Relaxed structures: I-42d CdSnP2(110) on I-42d CuBS2(110)

2 cells of CdSnP2(110) on 3 of CuBS2(110), with [1-1-1] along [1-10]; the film is strained by +2.6% and −4.1% in the plane and +1.3% along its normal. The learned potential PET-MAD placed the film on the substrate, for up to three pairs of terminations. DFT then relaxed up to 6 Å on each side of the interface, with the rest of the substrate held and the rest of the film rigid, and the same atoms of each slab alone.

The interface (33 B, 22 Cd, 33 Cu, 44 P, 66 S and 22 Sn atoms), relaxed in r2SCAN+rVV10:
220
Lattice="4.3286 5.5453 0 -12.8204 5.5453 0 0 0 56" pbc="T T F"
S -11.05 6.143 7.048
S -5.333 6.143 7.048
S 0.383 6.143 7.048
S -7.014 3.591 7.673
S -1.297 3.591 7.673
S -8.401 9.137 7.673
Cu -3.304 2.559 7.836
Cu -10.408 8.105 7.836
Cu -4.691 8.105 7.836
B -12.401 5.457 7.978
B -6.685 5.457 7.978
B -0.969 5.457 7.978
S -0.821 0.784 9.075
Cu -10.167 5.575 9.076
Cu -4.451 5.575 9.076
Cu 1.266 5.575 9.076
S -7.925 6.33 9.075
S -2.209 6.33 9.075
B -0.667 2.723 9.271
B -7.771 8.269 9.271
B -2.055 8.269 9.271
S -4.555 3.326 9.495
S 1.162 3.326 9.495
S -5.942 8.872 9.495
S -7.405 3.298 10.847
S -1.689 3.298 10.847
S -8.793 8.843 10.847
B -3.548 2.778 11.045
B 2.168 2.778 11.045
Cu -7.101 5.52 11.047
Cu -1.385 5.52 11.047
B -4.936 8.323 11.045
Cu -8.489 11.065 11.047
S -10.733 6.385 11.198
S -5.016 6.385 11.198
S 0.7 6.385 11.198
S -4.326 3.612 12.607
S 1.391 3.612 12.607
S -5.713 9.158 12.607
Cu -6.41 2.773 12.793
Cu -0.694 2.773 12.793
B -9.962 5.545 12.793
B -4.246 5.545 12.793
B 1.47 5.545 12.793
Cu -7.798 8.318 12.793
S -1.002 0.547 12.979
S -8.107 6.092 12.979
S -2.39 6.092 12.979
S -10.965 6.092 14.365
S -5.248 6.092 14.365
S 0.468 6.092 14.365
B 0 0 14.551
Cu -3.552 2.773 14.551
Cu 2.164 2.773 14.551
B -7.104 5.545 14.551
B -1.388 5.545 14.551
Cu -4.94 8.318 14.551
S -7.184 3.612 14.737
S -1.468 3.612 14.737
S -8.572 9.158 14.737
S -0.774 0.84 16.124
S -7.878 6.385 16.124
S -2.161 6.385 16.124
B -6.41 2.773 16.31
B -0.694 2.773 16.31
Cu -9.962 5.545 16.31
Cu -4.246 5.545 16.31
Cu 1.47 5.545 16.31
B -7.798 8.318 16.31
S -4.554 3.319 16.496
S 1.162 3.319 16.496
S -5.942 8.865 16.496
S -7.413 3.319 17.883
S -1.696 3.319 17.883
S -8.8 8.865 17.883
Cu 0 0 18.069
B -3.552 2.773 18.069
B 2.164 2.773 18.069
Cu -7.104 5.545 18.069
Cu -1.388 5.545 18.069
B -4.94 8.318 18.069
S -10.736 6.385 18.255
S -5.019 6.385 18.255
S 0.697 6.385 18.255
S -4.326 3.612 19.642
S 1.391 3.612 19.642
S -5.713 9.158 19.642
Cu -6.41 2.773 19.827
Cu -0.694 2.773 19.827
B -9.962 5.545 19.827
B -4.246 5.545 19.827
B 1.47 5.545 19.827
Cu -7.798 8.318 19.827
S -1.002 0.547 20.013
S -8.107 6.092 20.013
S -2.39 6.092 20.013
S -10.97 6.096 21.444
S -5.253 6.096 21.396
S 0.478 6.068 21.406
Cu -3.494 2.746 21.503
B -7.109 5.526 21.591
B -1.392 5.549 21.582
Cu -10.642 8.334 21.607
Cu -5.003 8.321 21.642
B -8.501 11.072 21.61
S -7.231 3.599 21.687
S -1.449 3.592 21.796
S -8.545 9.15 21.768
S -2.083 6.351 23.149
S -0.792 0.837 23.24
S -7.815 6.36 23.188
B -2.081 8.275 23.186
B -0.622 2.751 23.336
Cu -4.202 5.61 23.31
B -7.701 8.3 23.338
S -4.577 3.365 23.37
S 1.138 3.456 23.552
Cu -9.99 5.728 23.558
Cu 1.329 5.825 23.61
S -5.886 8.945 23.638
B -3.524 2.379 24.5
B -10.493 7.912 24.51
S -7.276 3.277 24.788
S -1.915 3.35 24.838
S -8.804 8.696 24.825
B -4.809 8.185 25.13
Cu 4.17 5.419 25.345
Cu -7.068 5.555 25.27
S -4.921 6.312 25.293
S -10.974 6.469 25.444
S 0.232 6.541 25.552
Cu -1.664 7.543 26.163
P -1.739 3.463 27.012
P -7.989 5.932 27.279
Sn -4.806 9.26 27.314
P 3.369 4.847 27.398
Cd -3.656 5.216 27.414
Sn -2.579 1.153 27.662
Cd -9.703 7.699 27.662
P -2.951 7.59 27.919
P -6.205 8.902 29.416
Cd -6.926 6.391 29.502
Sn -7.995 10.643 29.48
P 1.394 1.931 29.554
P -4.944 4.731 29.615
P 0.287 6.278 29.624
Cd -0.274 3.821 29.697
Sn -1.551 7.98 29.847
P 3.561 4.706 31.63
Cd -4.892 9.312 31.592
P -1.827 3.421 31.711
Sn -3.667 5.155 31.712
P -8.245 6.159 31.715
Sn -10.09 7.866 31.685
Cd 1.737 6.49 31.756
P -2.985 7.559 31.825
P 1.374 2.013 33.783
Sn -0.475 3.715 33.822
P -5.036 4.786 33.783
Sn -6.885 6.487 33.822
Cd -1.524 7.882 33.812
Cd -7.934 10.654 33.812
P 0.332 6.096 33.86
P -6.078 8.869 33.86
P -1.832 3.324 35.896
Cd -3.687 5.109 35.944
P -8.243 6.096 35.896
Sn 1.689 6.487 35.933
Cd -10.097 7.882 35.944
Sn -4.722 9.26 35.933
P 3.539 4.786 35.972
P -2.871 7.559 35.972
Cd -0.483 3.723 38.047
P 0.333 6.172 38.018
Cd -6.893 6.495 38.047
P -6.077 8.945 38.018
P 1.373 1.937 38.095
P -5.037 4.71 38.095
Sn -1.516 7.873 38.057
Sn -7.926 10.646 38.057
P 3.537 4.71 40.131
P -2.873 7.483 40.131
P -1.83 3.4 40.207
Sn -3.681 5.101 40.167
P -8.241 6.172 40.207
Cd 1.682 6.496 40.179
Sn -10.091 7.874 40.167
Cd -4.728 9.268 40.179
P 1.374 2.013 42.253
Sn -0.475 3.715 42.292
P -5.036 4.786 42.253
P 0.332 6.096 42.33
Sn -6.885 6.487 42.292
Cd -1.524 7.882 42.282
P -6.078 8.869 42.33
Cd -7.934 10.654 42.282
P -1.8 3.323 44.4
P 3.563 4.791 44.442
Cd -3.663 5.114 44.38
P -8.21 6.096 44.4
Sn 1.702 6.482 44.385
P -2.848 7.564 44.442
Cd -10.073 7.886 44.38
Sn -4.708 9.255 44.385
P 0.339 6.155 46.459
Sn -1.481 7.888 46.545
P -6.072 8.928 46.459
Sn -7.891 10.661 46.545
P 1.372 1.976 46.554
Cd -0.527 3.722 46.646
P -5.038 4.748 46.554
Cd -6.937 6.495 46.646
Sn -3.244 5.104 48.237
Sn -9.654 7.877 48.237
Cd -2.27 1.149 48.252
Cd -8.68 3.921 48.252
P -2.67 7.501 48.725
P -9.08 10.274 48.725
P -1.621 3.489 49.007
P -8.031 6.262 49.007

The strained slab of I-42d CdSnP2(110) alone (22 Cd, 44 P and 22 Sn atoms), relaxed in r2SCAN+rVV10:
88
Lattice="4.3286 5.5453 0 -12.8204 5.5453 0 0 0 35.84" pbc="T T F"
P -1.588 3.351 6.95
P -7.998 6.123 6.949
P 3.726 4.862 7.236
P -2.684 7.635 7.236
Sn -2.238 1.158 7.749
Sn -8.648 3.931 7.749
Cd -3.237 5.122 7.726
Cd -9.647 7.894 7.726
Cd -0.516 3.665 9.312
Cd -6.926 6.438 9.312
P 0.344 6.116 9.421
Sn -1.471 7.872 9.422
P -6.066 8.889 9.421
Sn -7.881 10.644 9.422
P 1.405 1.946 9.512
P -5.005 4.718 9.512
P 3.586 4.708 11.521
P -2.824 7.481 11.521
P -1.8 3.394 11.572
Sn -3.652 5.103 11.585
P -8.211 6.167 11.572
Cd 1.717 6.479 11.601
Sn -10.062 7.876 11.585
Cd -4.693 9.252 11.601
P 1.388 1.998 13.648
P -5.022 4.77 13.648
Sn -0.461 3.699 13.687
P 0.347 6.08 13.725
Sn -6.871 6.472 13.687
Cd -1.51 7.866 13.677
P -6.064 8.853 13.725
Cd -7.92 10.639 13.677
P -1.818 3.308 15.761
P 3.553 4.77 15.838
Cd -3.673 5.094 15.809
P -8.228 6.081 15.761
Sn 1.703 6.472 15.798
P -2.857 7.543 15.838
Cd -10.083 7.867 15.809
Sn -4.707 9.245 15.798
Cd -0.469 3.707 17.912
P 0.348 6.157 17.883
Cd -6.879 6.48 17.912
Sn -1.502 7.858 17.922
P -6.062 8.929 17.883
Sn -7.912 10.631 17.922
P 1.387 1.921 17.96
P -5.023 4.694 17.96
P 3.551 4.695 19.996
Sn -3.667 5.086 20.032
Cd 1.696 6.48 20.044
P -2.859 7.467 19.996
Sn -10.077 7.859 20.032
Cd -4.714 9.253 20.044
P -1.816 3.384 20.072
P -8.226 6.157 20.072
P 1.388 1.998 22.118
P -5.022 4.77 22.118
Cd -1.51 7.866 22.146
Cd -7.92 10.639 22.146
Sn -0.461 3.699 22.157
P 0.347 6.08 22.195
Sn -6.871 6.472 22.157
P -6.064 8.853 22.195
Cd -3.649 5.098 24.245
Cd -10.059 7.871 24.245
P -1.786 3.308 24.265
P 3.577 4.776 24.307
P -8.196 6.081 24.265
Sn 1.716 6.467 24.25
P -2.833 7.548 24.307
Sn -4.694 9.24 24.25
P 0.353 6.14 26.324
P -6.057 8.913 26.324
P 1.386 1.96 26.419
P -5.024 4.733 26.419
Sn -1.466 7.872 26.41
Sn -7.877 10.645 26.41
Cd -0.513 3.707 26.511
Cd -6.923 6.48 26.511
Cd -2.256 1.133 28.117
Cd -8.666 3.906 28.117
Sn -3.23 5.089 28.102
Sn -9.64 7.862 28.102
P -2.655 7.486 28.59
P -9.066 10.258 28.59
P -1.607 3.474 28.872
P -8.017 6.246 28.872
